Relaxed structures from a DFT study of one Mo atom on free-standing pristine monolayer h-BN, at 2% biaxial tension

They can include metastable forms and reference structures, such as a clean host or a free molecule. Learned potentials proposed many of the starting structures, and made any amorphous part.

A slab (B36MoN36), relaxed in r2SCAN+rVV10:
73
Lattice="15.2964 0 0 -7.6482 13.247 0 0 0 14" pbc="T T F"
N 1.275 0.757 5.524
N 3.824 0.756 5.53
N 6.373 0.756 5.531
N 8.922 0.756 5.531
N 11.471 0.756 5.529
N 14.02 0.757 5.523
B -0.001 1.493 5.526
B 2.55 1.493 5.529
B 5.099 1.492 5.532
B 7.647 1.492 5.532
B 10.196 1.492 5.531
B 12.744 1.493 5.528
N -0.001 2.964 5.529
N 2.549 2.964 5.53
N 5.098 2.964 5.531
N 7.647 2.963 5.532
N 10.197 2.964 5.531
N 12.746 2.964 5.53
B -1.276 3.7 5.53
B 1.274 3.7 5.53
B 3.824 3.7 5.531
B 6.373 3.699 5.532
B 8.922 3.699 5.532
B 11.471 3.7 5.531
N -1.276 5.171 5.531
N 1.274 5.171 5.531
N 3.823 5.171 5.531
N 6.373 5.171 5.531
N 8.922 5.171 5.531
N 11.471 5.171 5.531
B -2.55 5.907 5.531
B -0.001 5.907 5.531
B 2.549 5.907 5.531
B 5.098 5.907 5.531
B 7.647 5.907 5.531
B 10.197 5.907 5.531
N -2.55 7.379 5.531
N -0.001 7.379 5.531
N 2.549 7.379 5.531
N 5.098 7.379 5.53
N 7.647 7.379 5.53
N 10.197 7.379 5.53
B -3.825 8.115 5.531
B -1.275 8.115 5.532
B 1.274 8.115 5.531
B 3.823 8.115 5.53
B 6.372 8.113 5.529
B 8.922 8.113 5.529
N -3.825 9.587 5.529
N -1.275 9.587 5.531
N 1.274 9.587 5.531
N 3.823 9.587 5.529
N 6.372 9.586 5.523
N 8.923 9.586 5.524
B -5.098 10.322 5.527
B -2.55 10.323 5.531
B -0.001 10.323 5.532
B 2.548 10.323 5.53
B 5.097 10.322 5.526
B 7.647 10.317 5.525
N -5.098 11.795 5.524
N -2.55 11.795 5.53
N -0.001 11.795 5.531
N 2.548 11.795 5.53
N 5.097 11.795 5.523
N 7.647 11.795 5.52
B -6.369 12.534 5.526
B -3.823 12.532 5.529
B -1.275 12.531 5.532
B 1.273 12.531 5.531
B 3.821 12.532 5.528
B 6.367 12.534 5.525
Mo 7.616 11.845 8.48

A slab (B36MoN36, net moment 4 μB), relaxed in r2SCAN+rVV10:
73
Lattice="15.2964 0 0 -7.6482 13.247 0 0 0 14" pbc="T T F"
N 1.276 0.734 5.51
N 3.824 0.736 5.516
N 6.373 0.736 5.521
N 8.922 0.736 5.522
N 11.47 0.736 5.517
N 14.018 0.734 5.51
B -0.001 1.471 5.525
B 2.552 1.472 5.514
B 5.099 1.472 5.52
B 7.647 1.472 5.522
B 10.196 1.472 5.521
B 12.743 1.472 5.515
N -0.001 2.946 5.51
N 2.549 2.944 5.516
N 5.098 2.944 5.52
N 7.647 2.944 5.523
N 10.196 2.944 5.522
N 12.745 2.944 5.517
B -1.278 3.682 5.515
B 1.276 3.682 5.514
B 3.824 3.68 5.52
B 6.373 3.68 5.523
B 8.921 3.68 5.523
B 11.47 3.68 5.521
N -1.276 5.152 5.517
N 1.274 5.152 5.517
N 3.823 5.152 5.521
N 6.372 5.152 5.523
N 8.922 5.152 5.523
N 11.471 5.152 5.522
B -2.551 5.888 5.521
B -0.001 5.888 5.519
B 2.549 5.888 5.52
B 5.098 5.888 5.522
B 7.647 5.887 5.524
B 10.196 5.888 5.523
N -2.551 7.359 5.522
N -0.001 7.359 5.521
N 2.549 7.359 5.521
N 5.098 7.359 5.522
N 7.647 7.359 5.523
N 10.196 7.359 5.523
B -3.825 8.095 5.522
B -1.276 8.095 5.522
B 1.274 8.095 5.521
B 3.823 8.095 5.522
B 6.372 8.095 5.522
B 8.922 8.095 5.523
N -3.825 9.567 5.521
N -1.276 9.567 5.522
N 1.274 9.567 5.522
N 3.823 9.567 5.521
N 6.372 9.567 5.521
N 8.922 9.567 5.521
B -5.099 10.302 5.52
B -2.55 10.303 5.521
B -0.001 10.303 5.522
B 2.548 10.303 5.521
B 5.098 10.302 5.52
B 7.647 10.302 5.52
N -5.099 11.774 5.516
N -2.55 11.775 5.52
N -0.001 11.775 5.521
N 2.548 11.775 5.521
N 5.097 11.774 5.517
N 7.647 11.774 5.516
B -6.373 12.508 5.514
B -3.824 12.511 5.518
B -1.275 12.511 5.521
B 1.273 12.511 5.521
B 3.822 12.511 5.519
B 6.371 12.508 5.515
Mo -0.023 1.494 8.49

A slab (B36MoN36, net moment 4 μB), relaxed in r2SCAN+rVV10:
73
Lattice="15.2964 0 0 -7.6482 13.247 0 0 0 14" pbc="T T F"
N 1.274 0.736 5.517
N 3.825 0.736 5.52
N 6.373 0.736 5.526
N 8.922 0.736 5.527
N 11.471 0.736 5.526
N 14.02 0.736 5.52
B -0.006 1.475 5.522
B 2.554 1.475 5.522
B 5.1 1.472 5.524
B 7.648 1.472 5.527
B 10.196 1.472 5.528
B 12.744 1.473 5.525
N -0.001 2.945 5.52
N 2.549 2.945 5.52
N 5.098 2.944 5.525
N 7.648 2.944 5.528
N 10.197 2.944 5.528
N 12.746 2.944 5.526
B -1.277 3.681 5.525
B 1.274 3.681 5.522
B 3.825 3.681 5.524
B 6.373 3.68 5.527
B 8.922 3.68 5.528
B 11.471 3.68 5.528
N -1.276 5.152 5.526
N 1.274 5.152 5.525
N 3.824 5.152 5.526
N 6.373 5.152 5.528
N 8.922 5.152 5.528
N 11.471 5.152 5.528
B -2.551 5.888 5.528
B -0.001 5.888 5.526
B 2.549 5.888 5.526
B 5.098 5.888 5.527
B 7.648 5.887 5.528
B 10.197 5.887 5.528
N -2.55 7.359 5.527
N -0.001 7.359 5.527
N 2.549 7.359 5.527
N 5.098 7.359 5.527
N 7.647 7.359 5.528
N 10.197 7.359 5.528
B -3.825 8.095 5.527
B -1.276 8.095 5.527
B 1.274 8.095 5.527
B 3.823 8.095 5.527
B 6.373 8.095 5.527
B 8.922 8.095 5.528
N -3.825 9.567 5.526
N -1.275 9.567 5.527
N 1.274 9.567 5.527
N 3.823 9.567 5.527
N 6.373 9.567 5.526
N 8.922 9.567 5.525
B -5.099 10.301 5.525
B -2.55 10.303 5.526
B -0.001 10.303 5.527
B 2.549 10.303 5.527
B 5.098 10.303 5.526
B 7.647 10.301 5.525
N -5.099 11.774 5.52
N -2.55 11.775 5.524
N -0.001 11.775 5.527
N 2.549 11.775 5.527
N 5.098 11.775 5.525
N 7.647 11.774 5.52
B -6.374 12.505 5.522
B -3.823 12.51 5.522
B -1.275 12.511 5.526
B 1.274 12.511 5.527
B 3.823 12.511 5.526
B 6.371 12.51 5.522
Mo 1.235 0.749 8.483

A slab (B36MoN36, net moment 4 μB), relaxed in r2SCAN+rVV10:
73
Lattice="15.2964 0 0 -7.6482 13.247 0 0 0 14" pbc="T T F"
N 1.266 0.74 5.521
N 3.816 0.74 5.525
N 6.365 0.741 5.531
N 8.914 0.74 5.532
N 11.463 0.741 5.53
N 14.011 0.74 5.524
B -0.014 1.479 5.527
B 2.546 1.479 5.526
B 5.092 1.477 5.53
B 7.64 1.477 5.532
B 10.188 1.477 5.532
B 12.736 1.477 5.529
N -0.01 2.95 5.524
N 2.541 2.949 5.524
N 5.09 2.949 5.53
N 7.639 2.948 5.532
N 10.188 2.948 5.532
N 12.738 2.949 5.53
B -1.285 3.686 5.529
B 1.266 3.686 5.527
B 3.817 3.685 5.529
B 6.365 3.684 5.532
B 8.914 3.684 5.532
B 11.463 3.685 5.532
N -1.284 5.156 5.531
N 1.266 5.156 5.529
N 3.816 5.156 5.531
N 6.365 5.156 5.532
N 8.914 5.156 5.532
N 11.463 5.156 5.532
B -2.559 5.892 5.532
B -0.009 5.892 5.531
B 2.541 5.892 5.531
B 5.09 5.892 5.532
B 7.639 5.892 5.532
B 10.188 5.892 5.532
N -2.558 7.364 5.532
N -0.009 7.364 5.532
N 2.541 7.364 5.532
N 5.09 7.364 5.532
N 7.639 7.364 5.532
N 10.189 7.364 5.532
B -3.833 8.099 5.532
B -1.284 8.1 5.532
B 1.266 8.1 5.532
B 3.815 8.1 5.532
B 6.364 8.099 5.532
B 8.914 8.099 5.532
N -3.833 9.571 5.531
N -1.284 9.572 5.532
N 1.266 9.572 5.532
N 3.815 9.572 5.532
N 6.364 9.571 5.531
N 8.914 9.571 5.53
B -5.107 10.306 5.53
B -2.558 10.307 5.531
B -0.009 10.308 5.532
B 2.54 10.308 5.532
B 5.09 10.307 5.531
B 7.639 10.306 5.529
N -5.107 11.778 5.525
N -2.558 11.78 5.53
N -0.009 11.78 5.532
N 2.54 11.78 5.532
N 5.09 11.779 5.529
N 7.638 11.778 5.524
B -6.382 12.509 5.526
B -3.832 12.515 5.527
B -1.283 12.516 5.531
B 1.266 12.516 5.532
B 3.815 12.516 5.531
B 6.363 12.515 5.527
Mo 1.19 0.794 8.479

A slab (B36MoN36), relaxed in r2SCAN+rVV10:
73
Lattice="15.2964 0 0 -7.6482 13.247 0 0 0 14" pbc="T T F"
Mo -7.517 13.138 5.983
N 8.032 11.162 6.269
B -6.047 11.849 6.414
B 7.742 10.089 7.159
N -4.933 11.578 7.227
N 1.13 0.965 7.341
B 6.197 12.737 7.339
N 3.759 0.714 7.535
B 2.478 1.504 7.531
N 6.397 9.554 7.5
B -3.803 12.468 7.504
N 8.985 9.459 7.647
B -5.019 10.173 7.614
B 5.138 10.335 7.573
N 5.087 11.834 7.602
B 5.04 1.462 7.69
B -0.075 1.645 7.739
B 6.376 8.095 7.714
N 3.853 9.606 7.717
N 6.332 0.739 7.765
N 13.929 0.886 7.762
B 7.604 1.481 7.829
N 5.056 2.939 7.754
N 7.608 2.948 7.849
N 2.516 2.975 7.757
B 3.794 3.696 7.781
B 6.333 3.677 7.815
N 6.346 5.148 7.833
N 3.809 5.171 7.821
B 5.085 5.899 7.814
N 7.641 7.341 7.82
N 2.561 7.396 7.833
N 5.097 7.372 7.778
B 3.838 8.128 7.77
N 1.295 9.596 7.847
B 2.57 10.333 7.792
N -2.536 11.766 7.758
N -0.001 11.79 7.845
N 2.544 11.806 7.818
B -1.281 12.516 7.798
B 1.262 12.533 7.846
B 3.801 12.553 7.787
N 8.886 0.755 7.862
N 11.427 0.782 7.877
B 10.149 1.501 7.902
B 12.661 1.575 7.907
N 10.157 2.967 7.947
B 1.256 3.74 7.875
B 8.882 3.688 7.913
N 1.272 5.202 7.905
N 8.897 5.151 7.932
B 2.55 5.925 7.852
B 7.623 5.88 7.869
N 0.013 7.392 7.933
B 8.941 8.037 7.851
B 1.289 8.127 7.869
N -3.772 9.512 7.902
N -1.251 9.577 7.907
B -2.525 10.292 7.855
B 0.016 10.321 7.868
N 12.696 3.02 8.005
N -0.049 3.064 7.957
B 11.424 3.721 7.996
B -1.319 3.761 8.009
N -1.29 5.208 8.011
N 11.452 5.174 8.015
B -2.563 5.912 8.017
B -0.002 5.93 7.956
B 10.179 5.88 7.984
N 10.209 7.33 7.982
N -2.533 7.364 8.004
B -3.805 8.063 7.981
B -1.261 8.111 7.954
